Relaxed point defects in YNbO4 (C2/c)

Each is one defect in a periodic cell, named by the atoms that it adds and removes. Nearby atoms may have rearranged, and its site needn't be the most stable one. Unless it was free, the lattice is the bulk crystal's, which may come from another functional.

Os in place of one Nb atom (Nb9O40OsY10, charge -1, atomic moments summing to 1.9 μB), loosely relaxed in HSE06:
60
Lattice="7.2411 5.4922 3.7761 7.2411 -5.4922 3.7761 3.2286 5.4922 -7.6013" pbc="T T T"
O 4.029 5.151 -6.477
O 5.689 3.192 -5.082
O 6.168 5.848 -4.938
Y 7.803 4.101 -4.796
Nb 4.234 4.316 -4.751
O 2.807 3.215 -4.339
O 7.531 2.317 -3.227
O 11.062 7.754 -3.242
O 11.428 5.155 -3.041
Nb 6.089 1.188 -2.875
Y 9.626 1.43 -2.879
Os 9.626 6.446 -2.879
O 7.823 5.154 -2.717
O 4.646 2.315 -2.503
O 11.721 2.318 -2.531
O 8.191 7.755 -2.517
O 9.374 3.196 -1.304
O 6.309 0.343 -1.166
Y 7.97 -1.489 -1.048
Y 4.391 4.095 -0.966
Y 11.449 4.1 -0.962
Nb 15.02 4.315 -1.007
O 9.797 5.887 -1.004
Nb 7.961 4.362 -0.936
O 2.474 0.344 -0.767
O 9.6 0.363 -0.833
O 6.062 5.834 -0.808
O 13.084 5.849 -0.82
O 6.516 3.205 -0.666
O 13.563 3.192 -0.677
O 4.136 2.315 0.573
O 11.232 2.322 0.591
O 4.609 -0.35 0.739
O 15.223 5.151 0.719
O 11.703 -0.338 0.752
O 8.103 5.128 0.82
Nb 2.693 1.189 0.942
Nb 9.799 1.17 0.906
Y 6.259 1.421 0.885
Y 13.407 1.436 0.898
O 7.921 -0.365 1.023
Y 9.766 6.913 0.958
O 11.414 5.142 1.105
O 8.363 2.308 1.23
O 5.977 3.214 2.405
O 9.509 -2.287 2.51
O 13.081 3.17 2.462
O 9.962 0.343 2.653
Nb 8.063 -1.131 2.78
O 6.227 0.395 2.847
Nb 11.633 4.292 2.81
Y 8.054 4.003 2.891
O 6.65 -2.296 3.147
O 10.185 3.171 3.158
O 14.902 2.308 4.391
Nb 13.465 1.17 4.714
Y 9.858 1.436 4.722
O 11.562 -0.338 4.868
O 12.033 2.322 5.03
O 13.666 0.364 6.454

Os in place of one Nb atom (Nb9O40OsY10, charge -2, atomic moments summing to 1 μB), relaxed in HSE06:
60
Lattice="7.2411 5.4922 3.7761 7.2411 -5.4922 3.7761 3.2286 5.4922 -7.6013" pbc="T T T"
O 4.056 5.159 -6.49
O 5.704 3.205 -5.068
O 6.173 5.861 -4.939
Y 7.829 4.112 -4.791
Nb 4.232 4.315 -4.757
O 2.821 3.188 -4.357
O 11.085 7.789 -3.27
O 7.535 2.32 -3.23
O 11.479 5.157 -3.031
Nb 6.089 1.202 -2.868
Y 9.63 1.426 -2.879
Os 9.629 6.423 -2.884
O 7.775 5.161 -2.722
O 4.638 2.313 -2.496
O 11.722 2.317 -2.525
O 8.171 7.798 -2.507
O 9.36 3.167 -1.311
O 6.311 0.352 -1.158
Y 7.982 -1.507 -1.058
Y 4.387 4.094 -0.963
Y 11.419 4.109 -0.963
Nb 15.023 4.306 -0.99
Nb 7.985 4.389 -0.951
O 9.65 0.346 -0.858
O 9.742 5.792 -0.942
O 2.462 0.36 -0.78
O 6.035 5.852 -0.81
O 13.077 5.865 -0.808
O 6.523 3.224 -0.665
O 13.544 3.209 -0.685
O 4.136 2.312 0.563
O 11.231 2.319 0.588
O 11.698 -0.353 0.749
O 4.592 -0.341 0.734
O 15.214 5.16 0.733
O 8.026 5.134 0.843
Nb 2.69 1.191 0.936
Nb 9.8 1.152 0.903
Y 6.274 1.419 0.882
Y 13.434 1.455 0.896
O 8.003 -0.347 0.994
Y 9.745 6.912 0.957
O 11.42 5.148 1.108
O 8.374 2.309 1.224
O 5.964 3.187 2.414
O 9.494 -2.255 2.493
O 13.079 3.179 2.469
O 9.992 0.371 2.661
Nb 8.031 -1.095 2.798
O 6.278 0.295 2.777
Nb 11.635 4.298 2.807
Y 8.048 3.986 2.898
O 6.663 -2.325 3.155
O 10.189 3.183 3.156
O 14.888 2.304 4.391
Nb 13.461 1.152 4.723
Y 9.832 1.458 4.731
O 11.572 -0.35 4.883
O 12.035 2.321 5.038
O 13.637 0.348 6.478

Os in place of one Nb atom (Nb9O40OsY10, charge -3), relaxed in HSE06:
60
Lattice="7.2411 5.4922 3.7761 7.2411 -5.4922 3.7761 3.2286 5.4922 -7.6013" pbc="T T T"
O 4.009 5.106 -6.508
O 5.688 3.197 -5.068
O 6.142 5.844 -4.984
Y 7.81 4.098 -4.855
Nb 4.225 4.329 -4.758
O 2.827 3.196 -4.34
O 7.549 2.284 -3.266
O 11.084 7.646 -3.291
Y 9.625 1.419 -2.879
O 11.548 5.089 -2.915
Os 9.637 6.177 -2.883
Nb 6.088 1.222 -2.847
O 7.716 5.085 -2.832
O 4.628 2.326 -2.475
O 11.701 2.284 -2.487
O 8.179 7.641 -2.48
O 9.38 3.164 -1.301
O 6.367 0.367 -1.168
Y 8.005 -1.545 -1.058
Y 4.38 4.107 -0.966
Nb 15.029 4.326 -0.999
Nb 8.109 4.502 -1.014
O 9.682 0.352 -0.867
Y 11.438 4.098 -0.901
O 2.416 0.37 -0.766
O 9.797 5.824 -0.822
O 13.112 5.844 -0.773
O 13.564 3.198 -0.689
O 6.584 3.301 -0.691
O 4.153 2.326 0.546
O 11.227 2.328 0.619
O 4.589 -0.33 0.687
O 11.694 -0.338 0.748
Y 6.315 1.49 0.803
O 15.247 5.104 0.75
Nb 9.786 1.14 0.92
Nb 2.691 1.222 0.914
Y 13.437 1.444 0.868
O 7.97 5.19 0.863
O 8.052 -0.298 0.98
Y 9.706 6.984 1.038
O 8.393 2.336 1.239
O 11.435 5.163 1.155
O 5.959 3.198 2.403
O 13.109 3.189 2.438
O 9.436 -2.186 2.54
O 6.218 0.338 2.661
O 10.007 0.417 2.682
Nb 11.635 4.256 2.809
Nb 7.898 -0.975 2.866
O 13.261 0.412 2.937
Y 8.023 3.947 2.902
O 6.639 -2.325 3.146
O 10.162 3.192 3.18
O 14.871 2.333 4.378
Nb 13.477 1.139 4.7
Y 9.833 1.445 4.753
O 11.572 -0.337 4.872
O 12.038 2.329 5.003
O 13.586 0.354 6.486
